Relaxed crystal structures

LaYO3 (Ibca), relaxed in HSE06:
{"group": "Ibca", "cell": {"a": 10.95, "b": 10.968, "c": 10.99}, "sites": [["La", "8a", 0, 0, 0], ["La", "8d", 0.25, 0.2234, 0], ["Y", "8c", 0.218, 0, 0.25], ["Y", "8e", 0, 0.25, 0.278], ["O", "16f", 0.098, 0.142, 0.1342], ["O", "16f", 0.1309, 0.1036, 0.8502], ["O", "16f", 0.1404, 0.1263, 0.391]]}

InAlO3 (P63/mmc), relaxed in HSE06:
{"group": "P6_3/mmc", "cell": {"a": 3.248, "c": 11.844}, "sites": [["In", "2a", 0, 0, 0], ["Al", "2c", "1/3", "2/3", 0.25], ["O", "2b", 0, 0, 0.25], ["O", "4f", "1/3", "2/3", 0.0914]]}

CaGeO3 (P-1), relaxed in HSE06:
{"group": "P-1", "cell": {"a": 7.319, "b": 7.558, "c": 8.167, "alpha": 103.49, "beta": 95.01, "gamma": 90.12}, "sites": [["Ca", "2i", 0.0308, 0.2526, 0.0103], ["Ca", "2i", 0.2579, 0.9272, 0.7059], ["Ca", "2i", 0.2605, 0.4268, 0.7096], ["Ge", "2i", 0.2235, 0.5548, 0.322], ["Ge", "2i", 0.225, 0.1071, 0.3187], ["Ge", "2i", 0.4458, 0.7746, 0.0972], ["O", "2i", 0.0269, 0.5736, 0.1933], ["O", "2i", 0.0276, 0.0247, 0.1897], ["O", "2i", 0.2286, 0.636, 0.5367], ["O", "2i", 0.2296, 0.1287, 0.5313], ["O", "2i", 0.2576, 0.3191, 0.2693], ["O", "2i", 0.2888, 0.7272, 0.9223], ["O", "2i", 0.3183, 0.2276, 0.9019], ["O", "2i", 0.4183, 0.6287, 0.2384], ["O", "2i", 0.4199, 0.996, 0.2296]]}
